Relaxed structures: P-4m2 CdZnTe2(001) [zincblende (100)] on P4/nmm CaHI(001)

4 cells of CdZnTe2(001) on 5 of CaHI(001), with [010] along [120]; the film is strained by +1.2% and +1.2% in the plane and −1.6% along its normal. The learned potential PET-MAD placed the film on the substrate, for up to three pairs of terminations. DFT then relaxed up to 6 Å on each side of the interface, with the rest of the substrate held and the rest of the film rigid, and the same atoms of each slab alone.

The interface (30 Ca, 16 Cd, 30 H, 30 I, 32 Te and 16 Zn atoms), relaxed in r2SCAN+rVV10:
154
Lattice="4.0116 8.0232 0 -8.0232 4.0116 0 0 0 64" pbc="T T F"
I -6.014 4.011 7.409
I -2.003 4.011 7.409
I -6.014 8.022 7.409
I -2.003 8.022 7.409
I 2.009 8.022 7.409
Ca -4.01 2.004 9.001
Ca 0.002 2.004 9.001
Ca -4.01 6.016 9.001
Ca 0.002 6.016 9.001
Ca -4.01 10.027 9.001
H -2.008 2.005 10.214
H -8.021 4.011 10.214
H -4.01 4.011 10.214
H 0.002 4.011 10.214
H -6.019 6.017 10.214
H -2.008 6.017 10.214
H 2.004 6.017 10.214
H -4.01 8.023 10.214
H 0.002 8.023 10.214
H -2.008 10.028 10.214
Ca -6.017 4.012 11.426
Ca -2.006 4.012 11.426
Ca 2.006 4.012 11.426
Ca -2.006 8.023 11.426
Ca 2.006 8.023 11.426
I -4.012 2.006 12.998
I 0 2.006 12.998
I -4.012 6.017 12.998
I 0 6.017 12.998
I -4.012 10.029 12.998
I -6.017 4.012 16.183
I -2.006 4.012 16.183
I 2.006 4.012 16.183
I -2.006 8.023 16.183
I 2.006 8.023 16.183
Ca -4.012 2.006 17.755
Ca 0 2.006 17.755
Ca -4.012 6.017 17.755
Ca 0 6.017 17.755
Ca -4.012 10.029 17.755
H 0 0 18.969
H -2.006 2.006 18.969
H -4.012 4.012 18.969
H 0 4.012 18.969
H -6.017 6.017 18.969
H -2.006 6.017 18.969
H 2.006 6.017 18.969
H -4.012 8.023 18.969
H 0 8.023 18.969
H -2.006 10.029 18.969
Ca -6.017 4.012 20.184
Ca -2.006 4.012 20.184
Ca 2.006 4.012 20.184
Ca -2.006 8.023 20.184
Ca 2.006 8.023 20.184
I -4.012 2.006 21.756
I 0 2.006 21.756
I -4.012 6.017 21.756
I 0 6.017 21.756
I -4.012 10.029 21.756
I -6.017 4.012 24.941
I -2.006 4.012 24.941
I 2.006 4.012 24.941
I -2.006 8.023 24.941
I 2.006 8.023 24.941
Ca 0 2.009 26.51
Ca -4.013 6.019 26.495
Ca 0.003 6.014 26.51
Ca -4.01 10.028 26.499
Ca -0.006 10.029 26.521
H -2.006 2.008 27.701
H -8.02 4.011 27.715
H -4.017 4.027 27.712
H 0.004 4.013 27.708
H -6.01 6.022 27.722
H -2.015 6.018 27.716
H 2.022 6.012 27.717
H -4.013 8.019 27.732
H -0.004 8.011 27.703
H -2.025 10.028 27.714
Ca -6.018 4.021 28.924
Ca -2.01 4.016 28.91
Ca -6.015 8.019 28.936
Ca -2.01 8.011 28.924
Ca 2.007 8.024 28.904
I -0.017 10.01 30.425
I -0.027 2.028 30.48
I 0.025 6.008 30.477
I -3.997 10.051 30.531
I -4.006 6.003 30.567
Zn -4.331 10.575 34.071
Te -7.213 4.741 34.225
Zn -2.316 4.694 34.197
Te -1.247 6.91 34.248
Te -5.498 8.405 34.21
Te -3.352 2.465 34.273
Cd -1.254 1.601 35.991
Cd -5.316 3.593 36.003
Cd 0.669 5.658 35.968
Cd -3.386 7.647 35.981
Te -0.312 3.641 37.689
Te -4.329 5.621 37.695
Te 1.701 7.636 37.689
Te -2.341 9.628 37.697
Zn -2.322 4.627 39.133
Zn -6.334 6.633 39.133
Zn -0.317 8.638 39.133
Zn -4.328 10.644 39.133
Te -3.325 2.621 40.573
Te -7.337 4.627 40.573
Te -1.319 6.633 40.573
Te -5.331 8.638 40.573
Cd -1.319 1.618 42.274
Cd -5.331 3.624 42.274
Cd 0.686 5.63 42.274
Cd -3.325 7.636 42.274
Te -0.317 3.624 43.975
Te -4.328 5.63 43.975
Te 1.689 7.636 43.975
Te -2.322 9.641 43.975
Zn -2.322 4.627 45.415
Zn -6.334 6.633 45.415
Zn -0.317 8.638 45.415
Zn -4.328 10.644 45.415
Te -3.325 2.621 46.855
Te -7.337 4.627 46.855
Te -1.319 6.633 46.855
Te -5.331 8.638 46.855
Cd -1.319 1.618 48.556
Cd -5.331 3.624 48.556
Cd 0.686 5.63 48.556
Cd -3.325 7.636 48.556
Te -0.317 3.624 50.257
Te -4.328 5.63 50.257
Te 1.689 7.636 50.257
Te -2.322 9.641 50.257
Zn -2.322 4.627 51.697
Zn -6.334 6.633 51.697
Zn -0.317 8.638 51.697
Zn -4.328 10.644 51.697
Te -3.327 2.615 53.124
Te -7.334 4.635 53.125
Te -1.317 6.64 53.125
Te -5.333 8.633 53.124
Cd -1.317 1.622 54.843
Cd -5.325 3.632 54.839
Cd 0.692 5.638 54.839
Cd -3.322 7.639 54.843
Te -0.507 3.727 56.595
Te -4.147 5.544 56.601
Zn -6.34 6.638 56.593
Te 1.871 7.55 56.601
Zn -0.323 8.644 56.593
Te -2.512 9.744 56.595

The strained slab of P-4m2 CdZnTe2(001) [zincblende (100)] alone (16 Cd, 32 Te and 16 Zn atoms), relaxed in r2SCAN+rVV10:
64
Lattice="4.0116 8.0232 0 -8.0232 4.0116 0 0 0 35.84" pbc="T T F"
Te -3.418 2.434 6.737
Zn -2.318 4.632 6.74
Te -7.238 4.824 6.737
Te -1.22 6.83 6.737
Te -5.424 8.451 6.736
Zn -4.326 10.65 6.74
Cd -1.318 1.619 8.49
Cd -5.33 3.625 8.49
Cd 0.688 5.631 8.49
Cd -3.324 7.637 8.49
Te -0.324 3.63 10.201
Te -4.321 5.628 10.201
Te 1.696 7.634 10.201
Te -2.33 9.647 10.2
Zn -2.324 4.626 11.64
Zn -6.336 6.632 11.64
Zn -0.318 8.638 11.64
Zn -4.33 10.644 11.64
Te -3.327 2.621 13.08
Te -7.339 4.626 13.08
Te -1.321 6.632 13.08
Te -5.333 8.638 13.08
Cd -1.321 1.618 14.781
Cd -5.333 3.623 14.781
Cd 0.684 5.629 14.781
Cd -3.327 7.635 14.781
Te -0.318 3.623 16.482
Te -4.33 5.629 16.482
Te 1.687 7.635 16.482
Te -2.324 9.641 16.482
Zn -2.324 4.626 17.922
Zn -6.336 6.632 17.922
Zn -0.318 8.638 17.922
Zn -4.33 10.644 17.922
Te -3.327 2.621 19.362
Te -7.339 4.626 19.362
Te -1.321 6.632 19.362
Te -5.333 8.638 19.362
Cd -1.321 1.618 21.063
Cd -5.333 3.623 21.063
Cd 0.684 5.629 21.063
Cd -3.327 7.635 21.063
Te -0.318 3.623 22.764
Te -4.33 5.629 22.764
Te 1.687 7.635 22.764
Te -2.324 9.641 22.764
Zn -2.324 4.626 24.204
Zn -6.336 6.632 24.204
Zn -0.318 8.638 24.204
Zn -4.33 10.644 24.204
Te -3.329 2.615 25.631
Te -7.336 4.634 25.632
Te -1.319 6.64 25.632
Te -5.335 8.632 25.631
Cd -1.319 1.621 27.35
Cd -5.327 3.631 27.346
Cd 0.69 5.637 27.346
Cd -3.324 7.639 27.35
Te -0.509 3.726 29.102
Te -4.149 5.544 29.108
Zn -6.342 6.638 29.1
Te 1.869 7.55 29.108
Zn -0.325 8.644 29.1
Te -2.514 9.744 29.102
